Relaxed crystal structures

Hg3AsS4Cl (P63mc), relaxed in r2SCAN+D4:
{"group": "P6_3mc", "cell": {"a": 7.493, "c": 9.041}, "sites": [["Hg", "6c", 0.4964, 0.5036, 0], ["As", "2a", 0, 0, 0.0193], ["S", "2b", "1/3", "2/3", 0.1389], ["S", "6c", 0.1484, 0.8516, 0.3839], ["Cl", "2b", "1/3", "2/3", 0.716]]}

Cd3AsSe4I (P63mc), relaxed in r2SCAN+D4:
{"group": "P6_3mc", "cell": {"a": 7.767, "c": 10.002}, "sites": [["Cd", "6c", 0.5007, 0.4993, 0], ["As", "2a", 0, 0, 0.0071], ["Se", "2b", "1/3", "2/3", 0.1281], ["Se", "6c", 0.151, 0.849, 0.3763], ["I", "2b", "1/3", "2/3", 0.7135]]}

Li4TiS4 (P63mc), relaxed in r2SCAN+D4:
{"group": "P6_3mc", "cell": {"a": 7.677, "c": 6.48}, "sites": [["Li", "6c", 0.8169, 0.1831, 0.355], ["Li", "2a", 0, 0, 0.1463], ["Ti", "2b", "1/3", "2/3", 0.3739], ["S", "2b", "1/3", "2/3", 0.0344], ["S", "6c", 0.1675, 0.8325, 0.4746]]}

Li3CuTiS4 (P63mc), relaxed in r2SCAN+D4:
{"group": "P6_3mc", "cell": {"a": 7.626, "c": 6.61}, "sites": [["Li", "6c", 0.817, 0.183, 0.355], ["Cu", "2a", 0, 0, 0.0108], ["Ti", "2b", "1/3", "2/3", 0.3768], ["S", "2b", "1/3", "2/3", 0.0437], ["S", "6c", 0.169, 0.831, 0.489]]}

Cd3SbSe4I (P63mc), relaxed in r2SCAN+D4:
{"group": "P6_3mc", "cell": {"a": 7.895, "c": 10.03}, "sites": [["Cd", "6c", 0.5006, 0.4994, 0], ["Sb", "2a", 0, 0, 0.0259], ["Se", "2b", "1/3", "2/3", 0.123], ["Se", "6c", 0.1555, 0.8445, 0.379], ["I", "2b", "1/3", "2/3", 0.7134]]}

Cd3SbTeSe3I (P63mc), relaxed in r2SCAN+D4:
{"group": "P6_3mc", "cell": {"a": 7.985, "c": 10.357}, "sites": [["Cd", "6c", 0.5068, 0.4932, 0], ["Sb", "2a", 0, 0, 0.0266], ["Te", "2b", "1/3", "2/3", 0.1318], ["Se", "6c", 0.1537, 0.8463, 0.3831], ["I", "2b", "1/3", "2/3", 0.7108]]}

Ga2TiBr6 (P63mc), relaxed in r2SCAN+D4:
{"group": "P6_3mc", "cell": {"a": 7.233, "c": 12.118}, "sites": [["Ga", "2a", 0, 0, 0.1], ["Ga", "2b", "1/3", "2/3", 0.8507], ["Ti", "2b", "1/3", "2/3", 0.1588], ["Br", "6c", 0.4949, 0.5051, 0.0364], ["Br", "6c", 0.1693, 0.8307, 0.2773]]}

TiAsI3Cl4 (P63mc), relaxed in r2SCAN+D4:
{"group": "P6_3mc", "cell": {"a": 10.271, "c": 7.39}, "sites": [["Ti", "2b", "1/3", "2/3", 0.102], ["Cl", "2b", "1/3", "2/3", 0.3985], ["Cl", "6c", 0.4477, 0.5523, 0.0001], ["As", "2a", 0, 0, 0.3237], ["I", "6c", 0.8711, 0.1289, 0.1493]]}

TiSbI3Br4 (P63mc), relaxed in r2SCAN+D4:
{"group": "P6_3mc", "cell": {"a": 10.702, "c": 7.472}, "sites": [["Ti", "2b", "1/3", "2/3", 0.104], ["Br", "2b", "1/3", "2/3", 0.4163], ["Br", "6c", 0.4508, 0.5492, -0.0034], ["Sb", "2a", 0, 0, 0.4347], ["I", "6c", 0.8707, 0.1293, 0.1693]]}

TiSbI3Cl4 (P63mc), relaxed in r2SCAN+D4:
{"group": "P6_3mc", "cell": {"a": 10.354, "c": 7.506}, "sites": [["Ti", "2b", "1/3", "2/3", 0.104], ["Cl", "2b", "1/3", "2/3", 0.3945], ["Cl", "6c", 0.447, 0.553, 0.0037], ["Sb", "2a", 0, 0, 0.4396], ["I", "6c", 0.8666, 0.1334, 0.1718]]}

TiSbI3Cl4 (P-3), relaxed in r2SCAN+D4:
{"group": "P-3", "cell": {"a": 7.538, "c": 13.579}, "sites": [["Sb", "2d", "1/3", "2/3", -0.0079], ["I", "6g", 0.3493, 0.0103, 0.1311], ["Ti", "2d", "1/3", "2/3", 0.4401], ["Cl", "2d", "1/3", "2/3", 0.6001], ["Cl", "6g", 0.1599, 0.8073, 0.3877]]}

TiSbI3Cl4 (R-3), relaxed in r2SCAN+D4:
{"group": "R-3", "cell": {"a": 7.544, "c": 40.576}, "sites": [["Sb", "6c", 0, 0, 0.3308], ["I", "18f", 0.3504, 0.0096, 0.0439], ["Ti", "6c", 0, 0, 0.1468], ["Cl", "6c", 0, 0, 0.2003], ["Cl", "18f", 0.1395, 0.8259, 0.1291]]}
